Relaxed surfaces of AgTiW3V5 (Cmme)

Miller indices refer to the conventional cell with roughly a = 3.1 Å, b = 4.4 Å, c = 43.6 Å. A slab's termination, or an adsorbate's site, needn't be the most stable one. Unless it was free, the lattice is the bulk crystal's, which may come from another functional.

A (001) slab (2 Ag, 2 Ti, 10 V and 6 W atoms), relaxed in RPBE:
20
Lattice="2.738 0 0 -0.9512 2.5674 0 0 0 55.7543" pbc="T T F"
Ag 1.816 0.642 7.389
Ti -0.029 1.926 9.81
W 1.816 0.642 12.057
V -0.029 1.926 14.202
V 1.816 0.642 16.224
W -0.029 1.926 18.379
V 1.816 0.642 20.54
V -0.029 1.926 22.552
W 1.816 0.642 24.712
V -0.029 1.926 26.871
V 1.816 0.642 28.883
W -0.029 1.926 31.043
V 1.816 0.642 33.202
V -0.029 1.926 35.214
W 1.816 0.642 37.375
V -0.029 1.926 39.53
V 1.816 0.642 41.553
W -0.029 1.926 43.698
Ti 1.816 0.642 45.945
Ag -0.029 1.926 48.366

A (001) slab with O added as an adsorbate (12 Ag, 1 O, 12 Ti, 60 V and 36 W atoms), relaxed in RPBE with the first 60 atoms held:
121
Lattice="3.5735 5.1348 0 -6.4272 2.5674 0 0 0 55.7543" pbc="T T F"
Ag -0.922 0.642 6.139
Ag -4.612 3.209 6.139
Ag -1.874 3.209 6.139
Ag 0.864 3.209 6.139
Ag -2.825 5.777 6.139
Ag -0.087 5.777 6.139
Ti -2.767 1.926 8.56
Ti -0.029 1.926 8.56
Ti -3.718 4.493 8.56
Ti -0.98 4.493 8.56
Ti 1.758 4.493 8.56
Ti -1.931 7.06 8.56
W -0.922 0.642 10.807
W -4.612 3.209 10.807
W -1.874 3.209 10.807
W 0.864 3.209 10.807
W -2.825 5.777 10.807
W -0.087 5.777 10.807
V -2.767 1.926 12.952
V -0.029 1.926 12.952
V -3.718 4.493 12.952
V -0.98 4.493 12.952
V 1.758 4.493 12.952
V -1.931 7.06 12.952
V -0.922 0.642 14.974
V -4.612 3.209 14.974
V -1.874 3.209 14.974
V 0.864 3.209 14.974
V -2.825 5.777 14.974
V -0.087 5.777 14.974
W -2.767 1.926 17.129
W -0.029 1.926 17.129
W -3.718 4.493 17.129
W -0.98 4.493 17.129
W 1.758 4.493 17.129
W -1.931 7.06 17.129
V -0.922 0.642 19.29
V -4.612 3.209 19.29
V -1.874 3.209 19.29
V 0.864 3.209 19.29
V -2.825 5.777 19.29
V -0.087 5.777 19.29
V -2.767 1.926 21.302
V -0.029 1.926 21.302
V -3.718 4.493 21.302
V -0.98 4.493 21.302
V 1.758 4.493 21.302
V -1.931 7.06 21.302
W -0.922 0.642 23.462
W -4.612 3.209 23.462
W -1.874 3.209 23.462
W 0.864 3.209 23.462
W -2.825 5.777 23.462
W -0.087 5.777 23.462
V -2.767 1.926 25.621
V -0.029 1.926 25.621
V -3.718 4.493 25.621
V -0.98 4.493 25.621
V 1.758 4.493 25.621
V -1.931 7.06 25.621
V -0.922 0.642 27.636
V -4.611 3.209 27.636
V -1.874 3.209 27.636
V 0.864 3.209 27.636
V -2.825 5.777 27.636
V -0.087 5.777 27.636
W -2.767 1.926 29.797
W -0.029 1.925 29.797
W -3.718 4.493 29.797
W -0.98 4.493 29.797
W 1.758 4.493 29.797
W -1.932 7.06 29.797
V -0.922 0.642 31.957
V -4.611 3.209 31.958
V -1.874 3.209 31.956
V 0.864 3.209 31.958
V -2.825 5.777 31.957
V -0.087 5.777 31.958
V -2.767 1.925 33.972
V -0.029 1.926 33.972
V -3.718 4.493 33.972
V -0.98 4.493 33.972
V 1.758 4.493 33.972
V -1.932 7.061 33.972
W -0.923 0.642 36.134
W -4.612 3.209 36.135
W -1.874 3.209 36.135
W 0.865 3.209 36.135
W -2.825 5.777 36.134
W -0.087 5.777 36.134
V -2.766 1.925 38.292
V -0.028 1.926 38.29
V -3.719 4.492 38.29
V -0.981 4.494 38.292
V 1.758 4.491 38.292
V -1.932 7.063 38.292
V -0.922 0.643 40.317
V -4.614 3.212 40.313
V -1.874 3.209 40.314
V 0.867 3.207 40.313
V -2.825 5.775 40.317
V -0.087 5.777 40.306
W -2.767 1.928 42.46
W -0.028 1.921 42.473
W -3.719 4.498 42.473
W -0.981 4.49 42.46
W 1.76 4.494 42.47
W -1.933 7.059 42.47
Ti -4.618 3.204 44.697
Ti -1.874 3.209 44.71
Ti 0.871 3.214 44.697
Ti -0.087 5.777 44.677
Ti -0.952 0.635 44.757
Ti -2.795 5.784 44.757
Ag -2.767 1.794 47.076
Ag -0.077 2.038 47.086
Ag -3.67 4.38 47.086
Ag -0.98 4.624 47.076
Ag 1.764 4.346 47.232
Ag -1.938 7.207 47.232
O 1.34 1.926 48.659

A (001) slab with O added as an adsorbate (12 Ag, 1 O, 12 Ti, 60 V and 36 W atoms), relaxed in RPBE with the first 60 atoms held:
121
Lattice="3.5735 5.1348 0 -6.4272 2.5674 0 0 0 55.7543" pbc="T T F"
Ag -0.922 0.642 6.139
Ag -4.612 3.209 6.139
Ag -1.874 3.209 6.139
Ag 0.864 3.209 6.139
Ag -2.825 5.777 6.139
Ag -0.087 5.777 6.139
Ti -2.767 1.926 8.56
Ti -0.029 1.926 8.56
Ti -3.718 4.493 8.56
Ti -0.98 4.493 8.56
Ti 1.758 4.493 8.56
Ti -1.931 7.06 8.56
W -0.922 0.642 10.807
W -4.612 3.209 10.807
W -1.874 3.209 10.807
W 0.864 3.209 10.807
W -2.825 5.777 10.807
W -0.087 5.777 10.807
V -2.767 1.926 12.952
V -0.029 1.926 12.952
V -3.718 4.493 12.952
V -0.98 4.493 12.952
V 1.758 4.493 12.952
V -1.931 7.06 12.952
V -0.922 0.642 14.974
V -4.612 3.209 14.974
V -1.874 3.209 14.974
V 0.864 3.209 14.974
V -2.825 5.777 14.974
V -0.087 5.777 14.974
W -2.767 1.926 17.129
W -0.029 1.926 17.129
W -3.718 4.493 17.129
W -0.98 4.493 17.129
W 1.758 4.493 17.129
W -1.931 7.06 17.129
V -0.922 0.642 19.29
V -4.612 3.209 19.29
V -1.874 3.209 19.29
V 0.864 3.209 19.29
V -2.825 5.777 19.29
V -0.087 5.777 19.29
V -2.767 1.926 21.302
V -0.029 1.926 21.302
V -3.718 4.493 21.302
V -0.98 4.493 21.302
V 1.758 4.493 21.302
V -1.931 7.06 21.302
W -0.922 0.642 23.462
W -4.612 3.209 23.462
W -1.874 3.209 23.462
W 0.864 3.209 23.462
W -2.825 5.777 23.462
W -0.087 5.777 23.462
V -2.767 1.926 25.621
V -0.029 1.926 25.621
V -3.718 4.493 25.621
V -0.98 4.493 25.621
V 1.758 4.493 25.621
V -1.931 7.06 25.621
V -0.924 0.643 27.633
V -4.613 3.21 27.633
V -1.875 3.21 27.634
V 0.863 3.21 27.633
V -2.826 5.778 27.633
V -0.088 5.778 27.633
W -2.77 1.927 29.793
W -0.032 1.927 29.793
W -3.721 4.495 29.793
W -0.983 4.495 29.793
W 1.755 4.495 29.793
W -1.934 7.062 29.793
V -0.926 0.645 31.951
V -4.615 3.212 31.952
V -1.877 3.212 31.951
V 0.861 3.213 31.951
V -2.828 5.78 31.951
V -0.09 5.78 31.951
V -2.772 1.93 33.963
V -0.034 1.93 33.964
V -3.724 4.497 33.963
V -0.986 4.497 33.964
V 1.753 4.497 33.964
V -1.937 7.065 33.964
W -0.929 0.647 36.124
W -4.618 3.215 36.124
W -1.88 3.215 36.124
W 0.858 3.215 36.125
W -2.831 5.782 36.124
W -0.093 5.782 36.125
V -2.774 1.931 38.279
V -0.037 1.932 38.28
V -3.726 4.499 38.278
V -0.988 4.5 38.28
V 1.751 4.499 38.278
V -1.94 7.068 38.279
V -0.931 0.646 40.301
V -4.62 3.217 40.3
V -1.885 3.218 40.297
V 0.859 3.217 40.299
V -2.836 5.787 40.301
V -0.094 5.784 40.294
W -2.776 1.937 42.444
W -0.036 1.931 42.447
W -0.991 4.502 42.443
W -3.727 4.504 42.457
W 1.75 4.5 42.46
W -1.943 7.067 42.456
Ti -0.916 0.702 44.71
Ti -4.615 3.202 44.696
Ti -1.88 3.235 44.692
Ti 0.829 3.173 44.697
Ti -2.833 5.797 44.726
Ti -0.096 5.775 44.663
Ag -2.871 1.975 47.046
Ag 1.656 4.542 47.03
Ag -1.095 4.61 47.049
Ag -0.154 2.051 47.204
Ag -3.819 4.54 47.162
Ag -2.035 7.169 47.185
O -5.216 3.663 48.613

A (001) slab (12 Ag, 12 Ti, 60 V and 36 W atoms), relaxed in RPBE with the first 60 atoms held:
120
Lattice="3.5735 5.1348 0 -6.4272 2.5674 0 0 0 55.7543" pbc="T T F"
Ag -0.922 0.642 6.139
Ag -4.612 3.209 6.139
Ag -1.874 3.209 6.139
Ag 0.864 3.209 6.139
Ag -2.825 5.777 6.139
Ag -0.087 5.777 6.139
Ti -2.767 1.926 8.56
Ti -0.029 1.926 8.56
Ti -3.718 4.493 8.56
Ti -0.98 4.493 8.56
Ti 1.758 4.493 8.56
Ti -1.931 7.06 8.56
W -0.922 0.642 10.807
W -4.612 3.209 10.807
W -1.874 3.209 10.807
W 0.864 3.209 10.807
W -2.825 5.777 10.807
W -0.087 5.777 10.807
V -2.767 1.926 12.952
V -0.029 1.926 12.952
V -3.718 4.493 12.952
V -0.98 4.493 12.952
V 1.758 4.493 12.952
V -1.931 7.06 12.952
V -0.922 0.642 14.974
V -4.612 3.209 14.974
V -1.874 3.209 14.974
V 0.864 3.209 14.974
V -2.825 5.777 14.974
V -0.087 5.777 14.974
W -2.767 1.926 17.129
W -0.029 1.926 17.129
W -3.718 4.493 17.129
W -0.98 4.493 17.129
W 1.758 4.493 17.129
W -1.931 7.06 17.129
V -0.922 0.642 19.29
V -4.612 3.209 19.29
V -1.874 3.209 19.29
V 0.864 3.209 19.29
V -2.825 5.777 19.29
V -0.087 5.777 19.29
V -2.767 1.926 21.302
V -0.029 1.926 21.302
V -3.718 4.493 21.302
V -0.98 4.493 21.302
V 1.758 4.493 21.302
V -1.931 7.06 21.302
W -0.922 0.642 23.462
W -4.612 3.209 23.462
W -1.874 3.209 23.462
W 0.864 3.209 23.462
W -2.825 5.777 23.462
W -0.087 5.777 23.462
V -2.767 1.926 25.621
V -0.029 1.926 25.621
V -3.718 4.493 25.621
V -0.98 4.493 25.621
V 1.758 4.493 25.621
V -1.931 7.06 25.621
V -0.926 0.645 27.634
V -4.616 3.213 27.634
V -1.878 3.213 27.634
V 0.86 3.213 27.634
V -2.829 5.78 27.634
V -0.091 5.78 27.634
W -2.774 1.932 29.794
W -0.036 1.932 29.794
W -3.725 4.5 29.794
W -0.987 4.5 29.794
W 1.751 4.5 29.794
W -1.938 7.067 29.794
V -0.932 0.652 31.953
V -4.621 3.219 31.953
V -1.883 3.219 31.953
V 0.855 3.219 31.953
V -2.835 5.787 31.953
V -0.097 5.787 31.953
V -2.781 1.94 33.966
V -0.043 1.94 33.966
V -3.732 4.507 33.966
V -0.994 4.507 33.966
V 1.744 4.507 33.966
V -1.945 7.074 33.966
W -0.939 0.659 36.127
W -4.628 3.226 36.127
W -1.89 3.226 36.127
W 0.848 3.226 36.127
W -2.841 5.794 36.127
W -0.103 5.794 36.127
V -2.785 1.945 38.282
V -0.048 1.945 38.282
V -3.737 4.512 38.282
V -0.999 4.512 38.282
V 1.739 4.512 38.282
V -1.95 7.08 38.282
V -0.944 0.665 40.306
V -4.633 3.231 40.307
V -1.895 3.231 40.306
V 0.843 3.231 40.307
V -2.846 5.799 40.306
V -0.108 5.799 40.306
W -2.789 1.949 42.453
W -0.051 1.949 42.454
W -3.74 4.517 42.453
W -1.003 4.517 42.453
W 1.735 4.517 42.453
W -1.954 7.084 42.453
Ti -0.947 0.665 44.7
Ti -4.634 3.237 44.699
Ti -1.898 3.233 44.702
Ti 0.842 3.237 44.701
Ti -2.85 5.8 44.699
Ti -0.11 5.805 44.703
Ag -0.052 1.949 47.115
Ag -2.791 1.954 47.124
Ag -3.742 4.521 47.118
Ag -1.004 4.516 47.121
Ag 1.734 4.521 47.122
Ag -1.955 7.084 47.114
